Relaxed structures from a DFT study of Mn at the coincidence interface of Ir(111) with β-Si3N4(0001)

They can include metastable forms and reference structures, such as a clean host or a free molecule. Learned potentials proposed many of the starting structures, and made any amorphous part.

A periodic cell (Ir124MnN96Si72, net moment 3.6 μB), relaxed in r2SCAN with the first 67 atoms held:
293
Lattice="13.5935 0 0 -6.7967 11.7723 0 -0.6622 -0.2067 22.9038" pbc="T T T"
Ir -0.175 1.789 1.442
Ir 5.171 1.795 1.435
Ir 10.735 1.868 1.389
Ir 0.954 4.197 1.37
Ir -2.969 6.338 1.383
Ir -3.002 11.196 1.44
Ir -0.253 11.193 1.434
Ir 9.219 4.051 1.47
Ir 7.773 6.46 1.53
Ir -0.32 6.565 1.455
Ir 2.485 6.605 1.521
Ir 5.256 11.116 1.526
Ir -1.621 4.132 1.635
Ir 3.691 4.161 1.587
Ir 6.486 4.155 1.584
Ir -4.312 8.729 1.578
Ir 1.13 8.877 1.57
Ir 3.842 8.855 1.643
Ir -5.702 11.151 1.582
Ir 2.544 11.29 1.57
Ir 2.469 1.737 1.694
Ir 7.839 1.787 1.68
Ir 5.148 6.513 1.658
Ir 6.515 8.815 1.656
Ir -1.596 8.893 1.679
Si 2.797 -0.15 20.997
N 4.523 0.003 20.964
N 11.264 1.145 21
N 2.027 1.412 20.97
N 6.979 1.462 20.963
Si 5.244 1.575 20.997
N 0.154 5.288 21.009
N 8.917 5.367 21.014
N -2.249 8.92 20.965
N 1.953 9.21 21.017
N 6.962 9.413 21.047
Si -1.275 10.36 20.984
Si -1.239 2.528 21.108
Si 9.57 3.732 21.108
N 4.636 4.958 21.062
Si -1.589 5.54 21.111
Si 5.614 6.447 21.135
Si 2.742 7.613 21.112
Si 5.185 9.518 21.121
N -2.284 3.933 21.216
N 4.514 7.858 21.194
N 8.872 -0.081 22.366
Si 10.645 0.282 22.378
Si 7.887 1.444 22.43
Si 1.595 2.211 22.436
N 4.719 2.359 22.413
N 2.426 3.825 22.381
Si 4.23 4.003 22.446
Si 1.222 5.179 22.379
Si 8.481 6.345 22.387
N 6.786 6.453 22.375
N 2.162 6.594 22.355
N -4.546 8.063 22.375
Si -2.733 8.147 22.429
Si -5.604 9.538 22.435
Si 1.342 10.043 22.408
N -0.333 10.408 22.403
N 4.593 10.528 22.363
N -4.419 10.777 22.409
N -0.151 2.511 22.5
N 9.013 2.805 22.5
N -2.12 6.487 22.5
Ir 11.982 1.028 3.637
Ir 1.073 5.691 3.634
Ir 9.277 5.684 3.643
Ir 3.863 0.971 3.74
Ir 6.495 0.969 3.743
Ir 5.146 3.343 3.747
Ir -4.335 10.391 3.742
Ir 1.107 10.447 3.734
Ir -1.63 10.46 3.747
Ir 1.072 0.988 3.799
Ir 9.279 1.035 3.807
Ir -0.259 3.343 3.79
Ir 2.428 3.341 3.832
Ir 7.907 3.374 3.797
Ir 10.624 3.364 3.811
Ir -1.614 5.695 3.787
Ir 3.775 5.71 3.784
Ir 6.526 5.683 3.783
Ir -2.969 8.029 3.804
Ir -0.249 8.044 3.771
Ir 7.906 8.029 3.774
Ir 2.437 8.075 3.769
Ir 5.171 8.06 3.823
Ir 6.554 10.419 3.802
Ir 3.845 10.45 3.772
Ir 7.906 0.224 5.938
Ir -2.985 9.625 5.948
Ir -0.261 9.631 5.95
Ir -0.277 0.2 6.014
Ir 2.439 0.208 5.976
Ir 5.171 0.221 5.988
Ir 10.632 0.204 5.985
Ir -1.623 2.542 5.978
Ir 1.081 2.553 6.01
Ir 3.812 2.554 5.981
Ir 6.545 2.56 5.968
Ir 9.264 2.585 6.005
Ir -2.991 4.934 5.986
Ir -0.244 4.915 5.973
Ir 2.452 4.929 5.971
Ir 5.153 4.901 5.973
Ir 7.885 4.938 5.988
Ir -4.36 7.265 5.955
Ir -1.61 7.259 5.959
Ir 1.124 7.275 5.977
Ir 3.802 7.28 6.012
Ir 6.527 7.265 6.018
Ir -5.697 9.62 5.993
Ir 2.453 9.637 5.965
Ir 5.175 9.635 6.01
Ir -0.248 6.487 8.138
Ir -1.624 8.823 8.124
Ir 1.095 8.838 8.142
Ir -2.975 11.176 8.124
Ir -0.188 11.25 8.143
Ir 2.483 11.2 8.148
Ir 2.471 1.748 8.231
Ir 5.193 1.783 8.177
Ir 7.916 1.798 8.189
Ir 10.648 1.789 8.217
Ir -1.607 4.144 8.159
Ir 1.095 4.145 8.201
Ir 3.799 4.133 8.181
Ir 6.542 4.131 8.183
Ir 9.266 4.155 8.227
Ir -3.06 6.542 8.208
Ir 5.164 6.468 8.197
Ir 7.9 6.506 8.231
Ir -4.359 8.824 8.231
Ir 3.798 8.836 8.194
Ir 6.531 8.831 8.242
Ir -5.71 11.2 8.231
Ir -0.27 1.751 8.257
Ir 2.421 6.484 8.341
Ir 5.178 11.159 8.333
Ir -1.673 5.826 10.249
Ir -1.488 10.417 10.17
Ir 9.293 0.994 10.326
Ir 2.448 3.329 10.336
Ir -0.276 8.031 10.295
Ir 5.052 7.976 10.334
Ir -4.315 10.457 10.332
Ir 3.927 0.913 10.399
Ir 6.716 0.978 10.442
Ir -0.23 3.257 10.417
Ir 5.212 3.277 10.407
Ir 7.945 3.366 10.416
Ir 10.688 3.409 10.418
Ir 6.519 5.687 10.382
Ir 1.17 10.386 10.352
Ir 11.896 0.939 10.487
Ir 1.172 1.037 10.501
Ir 3.811 5.545 10.477
Ir 9.21 5.814 10.488
Ir 6.603 10.374 10.479
Ir 0.966 5.619 10.572
Ir -2.908 8.191 10.554
Ir 2.304 7.997 10.66
Ir 3.802 10.348 10.665
Mn 7.871 8.116 10.805
N 2.168 9.66 11.968
Si 5.17 1.832 12.415
Si 9.374 3.766 12.45
N 6.968 9.358 12.422
Si -1.435 10.383 12.436
N 4.324 0.197 12.493
N 11.578 1.087 12.515
N 1.693 1.229 12.502
N 6.806 1.341 12.503
Si -1.177 2.575 12.501
N -2.399 3.867 12.506
N 0.147 5.421 12.52
N 8.988 5.423 12.52
Si -1.578 5.522 12.498
Si 5.779 6.319 12.466
Si 3.218 6.898 12.508
N 4.763 7.828 12.475
N -2.333 8.895 12.477
Si 5.227 9.534 12.465
Si -4.205 11.542 12.457
N 4.253 5.404 12.644
Si 1.544 10.224 13.643
N 9.065 0.055 13.684
N -0.248 10.328 13.744
Si 10.848 0.219 13.79
Si 7.949 1.426 13.775
Si 1.462 2.296 13.821
N 2.2 3.911 13.766
N -4.591 7.876 13.805
Si -2.831 8.021 13.84
Si -5.612 9.31 13.834
N 4.708 2.637 13.879
N 8.942 2.88 13.874
Si 3.911 4.189 13.885
Si 1.152 5.335 13.872
N 6.627 6.326 13.95
Si 8.379 6.25 13.875
N -2.105 6.414 13.903
N 2.232 6.744 13.91
N 4.719 10.361 13.901
N -4.567 10.688 13.919
N -0.239 2.618 13.954
N 1.998 9.316 15.141
N 4.519 0.02 15.213
Si -1.234 10.333 15.233
N 11.314 1.057 15.28
N 2.002 1.448 15.278
N 6.989 1.452 15.264
Si 5.229 1.663 15.264
Si -1.265 2.512 15.333
Si 9.515 3.744 15.302
N -2.316 3.932 15.297
N 4.484 5.004 15.333
N 0.178 5.392 15.325
N 8.83 5.371 15.325
Si -1.59 5.553 15.328
Si 5.552 6.414 15.333
Si 2.726 7.693 15.267
N 4.504 7.854 15.256
N -2.276 8.891 15.277
N 6.985 9.296 15.292
Si 5.227 9.479 15.31
Si -4.054 11.604 15.292
Si 1.528 10.162 16.637
N 9.04 0.01 16.669
Si 10.804 0.196 16.706
Si 7.991 1.444 16.692
Si 1.515 2.322 16.714
N 4.746 2.514 16.718
N 9.021 2.89 16.744
N 2.236 3.949 16.726
Si 1.194 5.393 16.734
Si 8.319 6.237 16.742
N 2.213 6.853 16.723
N -4.556 7.861 16.726
Si -2.789 8.047 16.716
Si -5.603 9.295 16.724
N -0.239 10.318 16.669
N 4.736 10.346 16.744
N -4.569 10.744 16.725
N -0.255 2.488 16.762
Si 4.002 4.129 16.753
N -2.063 6.426 16.763
N 6.547 6.408 16.766
N 4.515 0.009 18.116
N 2.005 1.45 18.148
N 7.007 1.46 18.138
Si 5.234 1.633 18.143
N -2.268 8.895 18.145
N 2.01 9.296 18.108
Si -1.234 10.345 18.119
Si -4.051 11.598 18.15
N 11.317 1.048 18.152
Si -1.247 2.495 18.198
Si 9.538 3.748 18.188
N -2.289 3.932 18.216
N 4.525 4.981 18.191
N 0.202 5.398 18.172
N 8.799 5.362 18.175
Si -1.567 5.555 18.199
Si 5.556 6.431 18.209
Si 2.743 7.678 18.17
N 4.508 7.861 18.198
N 6.994 9.318 18.17
Si 5.223 9.483 18.19
N 9.049 0.002 19.612
Si 10.813 0.196 19.587
Si 8.01 1.448 19.57
Si 1.518 2.321 19.583
N -0.254 2.483 19.639
N 4.746 2.497 19.582
N 9.038 2.898 19.634
N 2.252 3.945 19.645
Si 4.034 4.12 19.625
Si 1.2 5.381 19.598
Si 8.319 6.231 19.605
N -2.049 6.417 19.641
N 6.559 6.432 19.635
N 2.247 6.81 19.607
N -4.56 7.86 19.636
Si -2.786 8.035 19.578
Si -5.606 9.313 19.608
Si 1.521 10.143 19.566
N -0.238 10.332 19.554
N 4.725 10.347 19.62
N -4.555 10.738 19.581

A periodic cell (Ir124MnN96Si72, net moment 3.1 μB), relaxed in r2SCAN with the first 67 atoms held:
293
Lattice="13.5935 0 0 -6.7967 11.7723 0 -0.6622 -0.2067 22.9038" pbc="T T T"
Ir -0.175 1.789 1.442
Ir 5.171 1.795 1.435
Ir 10.735 1.868 1.389
Ir 0.954 4.197 1.37
Ir -2.969 6.338 1.383
Ir -3.002 11.196 1.44
Ir -0.253 11.193 1.434
Ir 9.219 4.051 1.47
Ir 7.773 6.46 1.53
Ir -0.32 6.565 1.455
Ir 2.485 6.605 1.521
Ir 5.256 11.116 1.526
Ir -1.621 4.132 1.635
Ir 3.691 4.161 1.587
Ir 6.486 4.155 1.584
Ir -4.312 8.729 1.578
Ir 1.13 8.877 1.57
Ir 3.842 8.855 1.643
Ir -5.702 11.151 1.582
Ir 2.544 11.29 1.57
Ir 2.469 1.737 1.694
Ir 7.839 1.787 1.68
Ir 5.148 6.513 1.658
Ir 6.515 8.815 1.656
Ir -1.596 8.893 1.679
Si 2.797 -0.15 20.997
N 4.523 0.003 20.964
N 11.264 1.145 21
N 2.027 1.412 20.97
N 6.979 1.462 20.963
Si 5.244 1.575 20.997
N 0.154 5.288 21.009
N 8.917 5.367 21.014
N -2.249 8.92 20.965
N 1.953 9.21 21.017
N 6.962 9.413 21.047
Si -1.275 10.36 20.984
Si -1.239 2.528 21.108
Si 9.57 3.732 21.108
N 4.636 4.958 21.062
Si -1.589 5.54 21.111
Si 5.614 6.447 21.135
Si 2.742 7.613 21.112
Si 5.185 9.518 21.121
N -2.284 3.933 21.216
N 4.514 7.858 21.194
N 8.872 -0.081 22.366
Si 10.645 0.282 22.378
Si 7.887 1.444 22.43
Si 1.595 2.211 22.436
N 4.719 2.359 22.413
N 2.426 3.825 22.381
Si 4.23 4.003 22.446
Si 1.222 5.179 22.379
Si 8.481 6.345 22.387
N 6.786 6.453 22.375
N 2.162 6.594 22.355
N -4.546 8.063 22.375
Si -2.733 8.147 22.429
Si -5.604 9.538 22.435
Si 1.342 10.043 22.408
N -0.333 10.408 22.403
N 4.593 10.528 22.363
N -4.419 10.777 22.409
N -0.151 2.511 22.5
N 9.013 2.805 22.5
N -2.12 6.487 22.5
Ir 11.98 1.028 3.635
Ir 1.072 5.693 3.635
Ir 9.275 5.688 3.65
Ir 3.864 0.969 3.737
Ir 6.498 0.971 3.744
Ir -4.331 10.393 3.741
Ir 1.106 10.444 3.74
Ir -1.625 10.465 3.741
Ir 1.071 0.99 3.801
Ir 9.278 1.034 3.807
Ir -0.26 3.344 3.788
Ir 2.424 3.342 3.828
Ir 5.142 3.345 3.755
Ir 7.905 3.37 3.785
Ir 10.623 3.364 3.817
Ir -1.614 5.697 3.786
Ir 3.772 5.712 3.783
Ir 6.528 5.686 3.788
Ir -2.97 8.033 3.808
Ir -0.251 8.046 3.774
Ir 7.904 8.035 3.776
Ir 2.435 8.076 3.772
Ir 5.168 8.062 3.826
Ir 6.548 10.422 3.799
Ir 3.839 10.455 3.764
Ir 7.905 0.226 5.939
Ir -0.281 0.205 6.013
Ir 2.435 0.212 5.976
Ir 5.163 0.219 5.992
Ir 10.631 0.205 5.987
Ir -1.629 2.548 5.976
Ir 1.081 2.552 6.016
Ir 3.816 2.559 5.965
Ir 6.547 2.567 5.971
Ir 9.259 2.589 6.005
Ir -2.996 4.939 5.985
Ir -0.246 4.913 5.973
Ir 2.448 4.926 5.973
Ir 5.152 4.905 5.972
Ir 7.882 4.938 5.993
Ir -4.364 7.266 5.954
Ir -1.612 7.258 5.961
Ir 1.121 7.274 5.977
Ir 3.797 7.278 6.012
Ir 6.524 7.266 6.017
Ir -5.698 9.626 5.976
Ir -2.994 9.627 5.956
Ir -0.267 9.632 5.951
Ir 2.453 9.637 5.968
Ir 5.18 9.633 6.025
Ir -0.251 6.486 8.143
Ir -1.632 8.821 8.121
Ir 1.089 8.838 8.144
Ir -2.992 11.181 8.14
Ir 2.474 11.203 8.149
Ir -0.193 11.25 8.141
Ir 2.467 1.743 8.234
Ir 5.186 1.788 8.177
Ir 7.911 1.798 8.183
Ir 10.643 1.798 8.225
Ir 1.09 4.132 8.214
Ir 3.791 4.131 8.183
Ir 6.533 4.132 8.187
Ir -1.612 4.151 8.158
Ir 9.261 4.161 8.227
Ir -3.053 6.536 8.197
Ir 5.151 6.461 8.185
Ir -4.356 8.834 8.236
Ir 3.789 8.834 8.194
Ir 6.512 8.842 8.231
Ir -5.716 11.223 8.209
Ir -0.271 1.754 8.254
Ir 2.414 6.481 8.345
Ir 7.899 6.525 8.261
Ir 5.171 11.171 8.327
Ir -1.489 10.411 10.169
Ir 9.277 0.994 10.33
Ir 2.455 3.315 10.339
Ir -1.68 5.839 10.254
Ir -0.288 8.03 10.293
Ir 5.067 7.98 10.337
Ir -4.345 10.489 10.348
Ir 3.949 0.905 10.383
Ir 6.714 0.977 10.436
Ir -0.222 3.237 10.407
Ir 5.202 3.283 10.411
Ir 7.948 3.363 10.421
Ir 10.684 3.423 10.415
Ir 6.529 5.687 10.387
Ir 1.159 10.383 10.357
Ir 11.879 0.932 10.483
Ir 3.806 5.552 10.477
Ir 9.208 5.805 10.504
Ir 7.841 8.121 10.494
Ir 6.574 10.435 10.486
Ir 0.964 5.613 10.575
Ir -2.94 8.213 10.574
Mn 1.13 1.079 10.666
Ir 2.305 7.992 10.664
Ir 3.788 10.347 10.667
N 2.167 9.656 11.968
Si 5.184 1.839 12.416
N 7.012 9.319 12.351
Si 5.246 9.523 12.44
Si -1.428 10.387 12.436
N 4.344 0.205 12.487
N 11.582 1.09 12.507
N 1.735 1.279 12.494
N 6.82 1.35 12.501
Si -1.159 2.573 12.494
Si 9.387 3.761 12.455
N -2.387 3.864 12.503
N 0.154 5.411 12.52
N 8.995 5.416 12.527
Si -1.569 5.52 12.5
Si 5.79 6.308 12.473
Si 3.229 6.899 12.509
N 4.782 7.82 12.472
N -2.338 8.906 12.486
Si -4.186 11.571 12.452
N 4.26 5.403 12.649
Si 1.55 10.222 13.642
N 9.078 0.05 13.683
N -0.242 10.33 13.744
Si 10.862 0.215 13.783
Si 7.96 1.423 13.776
Si 1.477 2.305 13.834
N 2.209 3.918 13.78
N -4.569 7.871 13.828
Si -2.818 8.019 13.846
Si -5.582 9.298 13.806
N 4.716 2.64 13.881
N 8.955 2.875 13.878
Si 3.918 4.191 13.89
Si 1.16 5.339 13.874
Si 8.391 6.253 13.877
N -2.092 6.413 13.904
N 2.239 6.748 13.909
N 4.76 10.359 13.879
N -4.571 10.704 13.903
N -0.229 2.611 13.955
N 6.639 6.324 13.953
N 2.009 9.318 15.141
N 4.523 0.02 15.21
Si -1.227 10.334 15.234
N 11.324 1.052 15.275
N 6.996 1.449 15.263
N 2.01 1.451 15.287
Si 5.236 1.663 15.264
Si -1.257 2.509 15.332
Si 9.523 3.743 15.305
N -2.308 3.93 15.297
N 4.492 5.006 15.337
N 0.185 5.393 15.327
N 8.838 5.368 15.327
Si -1.582 5.552 15.33
Si 5.562 6.413 15.334
Si 2.736 7.694 15.267
N 4.514 7.854 15.251
N -2.265 8.892 15.281
N 7.002 9.292 15.267
Si 5.246 9.476 15.298
Si -4.052 11.605 15.289
Si 1.534 10.162 16.637
N 9.047 0.009 16.669
Si 10.812 0.193 16.702
Si 7.997 1.442 16.693
Si 1.52 2.323 16.72
N 4.753 2.514 16.718
N 9.027 2.888 16.746
N 2.242 3.95 16.731
Si 1.2 5.393 16.735
Si 8.326 6.236 16.743
N 2.219 6.854 16.723
N -4.549 7.86 16.73
Si -2.783 8.046 16.718
Si -5.596 9.292 16.713
N -0.233 10.32 16.67
N 4.747 10.343 16.732
N -4.565 10.743 16.72
N -0.251 2.487 16.763
Si 4.008 4.129 16.755
N -2.058 6.424 16.764
N 6.554 6.409 16.767
N 4.518 0.008 18.115
N 11.321 1.045 18.149
N 7.011 1.458 18.137
Si 5.238 1.632 18.143
N -2.264 8.895 18.147
N 2.015 9.297 18.108
Si -1.23 10.345 18.119
Si -4.049 11.597 18.148
N 2.008 1.448 18.152
Si -1.244 2.494 18.198
Si 9.542 3.747 18.19
N -2.286 3.932 18.218
N 4.53 4.981 18.193
N 0.205 5.399 18.172
N 8.803 5.36 18.177
Si -1.564 5.555 18.2
Si 5.56 6.431 18.209
Si 2.748 7.678 18.171
N 4.512 7.861 18.197
N 6.999 9.317 18.161
Si 5.228 9.483 18.184
N 9.051 0.001 19.613
Si 10.815 0.195 19.585
Si 8.012 1.448 19.571
Si 1.52 2.321 19.585
N -0.252 2.483 19.64
N 4.748 2.497 19.582
N 9.04 2.897 19.635
N 2.254 3.945 19.646
Si 4.036 4.119 19.625
Si 1.202 5.381 19.599
Si 8.32 6.231 19.606
N -2.048 6.417 19.641
N 6.561 6.432 19.636
N 2.249 6.81 19.607
N -4.559 7.86 19.637
Si -2.785 8.035 19.578
Si -5.606 9.313 19.605
Si 1.523 10.143 19.566
N -0.236 10.333 19.555
N 4.728 10.346 19.616
N -4.554 10.738 19.58

A periodic cell (Ir124MnN96Si72, net moment 3.2 μB), relaxed in r2SCAN with the first 67 atoms held:
293
Lattice="13.5935 0 0 -6.7967 11.7723 0 -0.6622 -0.2067 22.9038" pbc="T T T"
Ir -0.175 1.789 1.442
Ir 5.171 1.795 1.435
Ir 10.735 1.868 1.389
Ir 0.954 4.197 1.37
Ir -2.969 6.338 1.383
Ir -3.002 11.196 1.44
Ir -0.253 11.193 1.434
Ir 9.219 4.051 1.47
Ir 7.773 6.46 1.53
Ir -0.32 6.565 1.455
Ir 2.485 6.605 1.521
Ir 5.256 11.116 1.526
Ir -1.621 4.132 1.635
Ir 3.691 4.161 1.587
Ir 6.486 4.155 1.584
Ir -4.312 8.729 1.578
Ir 1.13 8.877 1.57
Ir 3.842 8.855 1.643
Ir -5.702 11.151 1.582
Ir 2.544 11.29 1.57
Ir 2.469 1.737 1.694
Ir 7.839 1.787 1.68
Ir 5.148 6.513 1.658
Ir 6.515 8.815 1.656
Ir -1.596 8.893 1.679
Si 2.797 -0.15 20.997
N 4.523 0.003 20.964
N 11.264 1.145 21
N 2.027 1.412 20.97
N 6.979 1.462 20.963
Si 5.244 1.575 20.997
N 0.154 5.288 21.009
N 8.917 5.367 21.014
N -2.249 8.92 20.965
N 1.953 9.21 21.017
N 6.962 9.413 21.047
Si -1.275 10.36 20.984
Si -1.239 2.528 21.108
Si 9.57 3.732 21.108
N 4.636 4.958 21.062
Si -1.589 5.54 21.111
Si 5.614 6.447 21.135
Si 2.742 7.613 21.112
Si 5.185 9.518 21.121
N -2.284 3.933 21.216
N 4.514 7.858 21.194
N 8.872 -0.081 22.366
Si 10.645 0.282 22.378
Si 7.887 1.444 22.43
Si 1.595 2.211 22.436
N 4.719 2.359 22.413
N 2.426 3.825 22.381
Si 4.23 4.003 22.446
Si 1.222 5.179 22.379
Si 8.481 6.345 22.387
N 6.786 6.453 22.375
N 2.162 6.594 22.355
N -4.546 8.063 22.375
Si -2.733 8.147 22.429
Si -5.604 9.538 22.435
Si 1.342 10.043 22.408
N -0.333 10.408 22.403
N 4.593 10.528 22.363
N -4.419 10.777 22.409
N -0.151 2.511 22.5
N 9.013 2.805 22.5
N -2.12 6.487 22.5
Ir 11.98 1.029 3.637
Ir 1.071 5.696 3.635
Ir 9.274 5.69 3.65
Ir 3.863 0.97 3.742
Ir 6.496 0.971 3.744
Ir 5.146 3.345 3.749
Ir -4.335 10.395 3.743
Ir -1.625 10.462 3.744
Ir 1.117 10.45 3.732
Ir 1.067 0.994 3.798
Ir 9.279 1.038 3.808
Ir -0.262 3.346 3.79
Ir 2.425 3.343 3.83
Ir 7.903 3.37 3.788
Ir 10.619 3.366 3.812
Ir -1.616 5.701 3.787
Ir 3.773 5.711 3.783
Ir 6.525 5.686 3.789
Ir -2.967 8.037 3.814
Ir 7.907 8.029 3.771
Ir -0.255 8.053 3.776
Ir 2.432 8.077 3.773
Ir 5.169 8.063 3.826
Ir 6.549 10.422 3.804
Ir 3.842 10.457 3.763
Ir 7.903 0.225 5.941
Ir -0.281 0.207 6.014
Ir 2.434 0.212 5.975
Ir 5.163 0.211 5.995
Ir 10.628 0.206 5.985
Ir -1.628 2.551 5.98
Ir 1.076 2.557 6.003
Ir 3.809 2.556 5.979
Ir 6.542 2.565 5.972
Ir 9.262 2.589 6.003
Ir -2.991 4.939 5.989
Ir -0.248 4.919 5.974
Ir 2.446 4.934 5.97
Ir 5.15 4.903 5.973
Ir 7.885 4.942 5.989
Ir -4.358 7.272 5.962
Ir -1.608 7.271 5.98
Ir 1.114 7.282 5.986
Ir 3.794 7.281 6.009
Ir 6.526 7.268 6.015
Ir -5.698 9.629 5.982
Ir -2.99 9.629 5.965
Ir -0.259 9.636 5.955
Ir 2.453 9.64 5.97
Ir 5.179 9.635 6.018
Mn -1.65 8.804 8.143
Ir 1.083 8.84 8.146
Ir -2.994 11.18 8.129
Ir -0.193 11.252 8.14
Ir 2.461 1.765 8.233
Ir 5.187 1.782 8.179
Ir 7.916 1.807 8.186
Ir 10.645 1.793 8.222
Ir 1.096 4.134 8.196
Ir 3.796 4.136 8.181
Ir 6.532 4.131 8.184
Ir 9.252 4.148 8.225
Ir -1.613 4.154 8.16
Ir -3.053 6.526 8.195
Ir -0.249 6.49 8.155
Ir 5.148 6.462 8.186
Ir -4.354 8.827 8.227
Ir 3.798 8.836 8.19
Ir 6.496 8.842 8.229
Ir -5.714 11.215 8.219
Ir 2.471 11.203 8.15
Ir -0.278 1.755 8.255
Ir 2.414 6.485 8.348
Ir 7.898 6.521 8.262
Ir 5.168 11.173 8.323
Ir -1.505 10.393 10.149
Ir -1.677 5.836 10.25
Ir 9.286 0.994 10.328
Ir 2.447 3.337 10.34
Ir -0.314 8.049 10.275
Ir 5.066 7.988 10.337
Ir -4.336 10.447 10.34
Ir 3.92 0.913 10.387
Ir 6.706 0.989 10.431
Ir -0.24 3.262 10.413
Ir 5.21 3.282 10.41
Ir 7.939 3.36 10.427
Ir 10.677 3.423 10.418
Ir 6.525 5.685 10.387
Ir 1.142 10.381 10.357
Ir 11.893 0.937 10.484
Ir 1.166 1.048 10.5
Ir 3.803 5.553 10.479
Ir 9.201 5.803 10.501
Ir 7.827 8.104 10.492
Ir 6.572 10.419 10.499
Ir 0.97 5.618 10.567
Ir -2.946 8.193 10.582
Ir 2.304 7.995 10.66
Ir 3.779 10.352 10.665
N 2.16 9.653 11.965
Si 5.178 1.825 12.412
N 7.01 9.307 12.361
Si 5.245 9.521 12.442
Si -1.418 10.377 12.424
Si -4.194 11.546 12.448
N 4.337 0.189 12.476
N 11.579 1.09 12.508
N 1.708 1.235 12.498
N 6.814 1.337 12.502
Si -1.173 2.576 12.497
Si 9.379 3.761 12.455
N -2.395 3.867 12.505
N 0.155 5.418 12.518
N 8.992 5.415 12.526
Si -1.569 5.52 12.498
Si 5.789 6.308 12.473
Si 3.226 6.897 12.507
N 4.778 7.82 12.471
N -2.321 8.893 12.478
N 4.259 5.401 12.648
Si 1.55 10.219 13.641
N 9.076 0.046 13.682
N -0.241 10.325 13.741
Si 10.861 0.212 13.782
Si 7.957 1.418 13.775
Si 1.469 2.295 13.819
N 2.206 3.91 13.767
N -4.566 7.866 13.828
Si -2.814 8.016 13.843
Si -5.582 9.287 13.811
N -0.233 2.614 13.949
N 4.712 2.631 13.877
N 8.95 2.872 13.877
Si 3.917 4.184 13.885
Si 1.158 5.335 13.871
Si 8.391 6.25 13.876
N -2.091 6.409 13.904
N 2.239 6.743 13.909
N 4.758 10.357 13.88
N -4.564 10.686 13.905
N 6.639 6.324 13.952
N 2.008 9.315 15.14
N 4.522 0.016 15.208
Si -1.227 10.331 15.231
N 11.323 1.049 15.274
N 2.006 1.444 15.275
N 6.995 1.445 15.263
Si 5.235 1.659 15.262
Si -1.259 2.506 15.33
Si 9.521 3.74 15.304
N -2.31 3.927 15.296
N 4.492 5 15.333
N 0.185 5.388 15.325
N 8.837 5.365 15.327
Si -1.583 5.548 15.329
Si 5.561 6.409 15.332
Si 2.735 7.691 15.267
N 4.513 7.851 15.25
N -2.263 8.888 15.278
N 7.001 9.287 15.27
Si 5.245 9.472 15.299
Si -4.051 11.599 15.285
Si 1.534 10.16 16.636
N 9.047 0.006 16.668
Si 10.812 0.191 16.701
Si 7.996 1.44 16.692
Si 1.52 2.318 16.712
N 4.752 2.51 16.716
N 9.027 2.885 16.746
N 2.242 3.946 16.725
Si 1.2 5.389 16.734
Si 8.325 6.234 16.743
N 2.219 6.851 16.723
N -4.549 7.857 16.729
Si -2.783 8.043 16.716
Si -5.596 9.289 16.714
N -0.233 10.318 16.668
N 4.747 10.341 16.732
N -4.565 10.74 16.719
N -0.251 2.484 16.76
Si 4.008 4.125 16.752
N -2.058 6.422 16.763
N 6.553 6.406 16.766
N 4.518 0.006 18.114
N 11.322 1.044 18.149
N 2.008 1.447 18.147
N 7.011 1.457 18.137
Si 5.237 1.63 18.142
N -2.264 8.893 18.145
N 2.014 9.295 18.107
Si -1.23 10.343 18.118
Si -4.049 11.595 18.146
Si -1.243 2.492 18.196
Si 9.542 3.745 18.189
N -2.285 3.93 18.216
N 4.529 4.979 18.19
N 0.206 5.396 18.171
N 8.802 5.359 18.177
Si -1.563 5.553 18.199
Si 5.559 6.429 18.208
Si 2.747 7.676 18.17
N 4.512 7.859 18.196
N 6.998 9.316 18.162
Si 5.228 9.481 18.184
N 9.051 0.001 19.612
Si 10.815 0.195 19.585
Si 8.012 1.447 19.57
Si 1.52 2.319 19.582
N -0.252 2.482 19.639
N 4.747 2.496 19.581
N 9.04 2.897 19.635
N 2.254 3.944 19.644
Si 4.036 4.119 19.625
Si 1.202 5.379 19.598
Si 8.32 6.231 19.605
N -2.048 6.416 19.641
N 6.561 6.431 19.635
N 2.249 6.809 19.607
N -4.559 7.86 19.637
Si -2.784 8.034 19.578
Si -5.606 9.312 19.605
Si 1.523 10.143 19.565
N -0.236 10.332 19.555
N 4.728 10.345 19.616
N -4.554 10.737 19.58
